Relaxed structures from a DFT study of Nb at the coincidence interface of Cu(111) with β-Si3N4(0001)

They can include metastable forms and reference structures, such as a clean host or a free molecule. Learned potentials proposed many of the starting structures, and made any amorphous part.

A slab (Cu59N32NbSi24, net moment 2.1 μB), relaxed in r2SCAN with the first 23 atoms held:
116
Lattice="7.5849 0 0 -3.7924 6.5687 0 0 0 37.65" pbc="T T F"
N 2.398 0.211 15.464
N 6.218 1.977 15.464
Si 0.215 2.674 15.516
N 0.006 4.386 15.549
N 2.779 4.402 15.464
Si -1.581 5.061 15.516
Si 1.384 5.423 15.516
Si 2.376 1.151 16.909
Si 5.415 1.488 16.909
N 1.024 2.183 16.947
N 3.798 2.197 16.91
Si 3.604 3.951 16.909
N -2.411 4.607 16.947
N 1.406 6.37 16.947
Cu 0.073 2.856 18.585
Cu -1.353 5.094 18.585
Cu 1.298 5.21 18.585
Cu 3.698 0.677 18.944
Cu 5.165 2.87 18.944
Cu 2.532 3.043 18.944
Cu 1.276 0.68 18.962
Cu 6.373 0.77 18.962
Cu 3.747 5.14 18.962
N 0.006 4.386 6.496
N 2.367 0.26 6.713
N 6.191 1.925 6.712
N 2.837 4.404 6.712
Si -0.025 2.71 6.966
Si 1.473 5.197 6.966
Si -1.43 5.251 6.967
Si 2.404 1.184 8.117
Si 5.373 1.495 8.116
Si 3.619 3.911 8.116
N 3.798 2.197 8.158
N 1.031 2.269 8.218
N -2.34 4.557 8.218
N 1.327 6.332 8.218
N 2.35 0.248 9.641
N 6.21 1.916 9.641
N 0.006 4.386 9.644
N 2.835 4.426 9.641
Si 0.184 2.659 9.695
Si -1.579 5.095 9.695
Si 1.413 5.404 9.695
Si 2.412 1.17 11.101
Si 5.38 1.509 11.101
N 1.013 2.193 11.131
N 3.798 2.197 11.112
Si 3.603 3.91 11.101
N -2.397 4.61 11.131
N 1.402 6.355 11.132
N 2.387 0.226 12.563
N 6.211 1.959 12.563
Si 0.203 2.672 12.588
N 0.006 4.386 12.589
N 2.797 4.405 12.563
Si -1.577 5.072 12.588
Si 1.392 5.414 12.588
Si 2.409 1.169 14.017
Si 5.383 1.508 14.017
N 1.01 2.185 14.038
N 3.798 2.196 14.043
Si 3.603 3.913 14.017
N -2.403 4.617 14.038
N 1.41 6.357 14.038
Cu 0.007 4.385 20.653
Cu -1.213 2.213 20.94
Cu 1.269 2.207 20.927
Cu -2.507 4.38 20.926
Cu 2.498 4.414 20.939
Cu -1.262 6.525 20.938
Cu 1.263 6.567 20.926
Cu 0.005 0.008 20.979
Cu 3.799 2.196 20.959
Cu 0.006 1.473 23.009
Cu 2.527 1.456 22.987
Cu 5.072 1.468 22.992
Cu -1.245 3.664 22.958
Cu 1.252 3.665 22.957
Cu 3.789 3.667 22.987
Cu -2.525 5.843 22.997
Cu 0.006 5.829 22.956
Cu 2.525 5.848 23.007
Cu 3.798 0.734 25.04
Cu 2.525 2.925 25.034
Cu 5.059 2.934 25.04
Cu -1.266 5.117 25.024
Cu 1.259 5.121 25.049
Cu 1.257 0.736 25.061
Cu 6.32 0.737 25.075
Cu 0 2.932 25.052
Cu 3.796 5.127 25.059
Cu 2.528 0.008 27.089
Cu 5.055 0.005 27.138
Cu -1.261 2.203 27.128
Cu 1.26 2.193 27.098
Cu 3.8 2.193 27.101
Cu -2.526 4.392 27.098
Cu -0.024 4.403 27.091
Cu 2.532 4.396 27.086
Cu 7.571 0.016 27.159
Cu 2.523 1.458 29.141
Cu 1.217 3.688 29.091
Cu 3.798 3.668 29.139
Cu -2.501 5.835 29.148
Cu 0.016 1.516 29.244
Cu 5.09 1.452 29.18
Cu -1.257 3.674 29.204
Cu -0.011 5.835 29.206
Cu 2.498 5.81 29.244
Cu 1.303 0.651 31.184
Cu 6.354 0.718 31.202
Cu 3.797 0.795 31.185
Cu 5.01 2.898 31.183
Nb 2.362 3.022 31.249
Cu 3.889 5.127 31.183
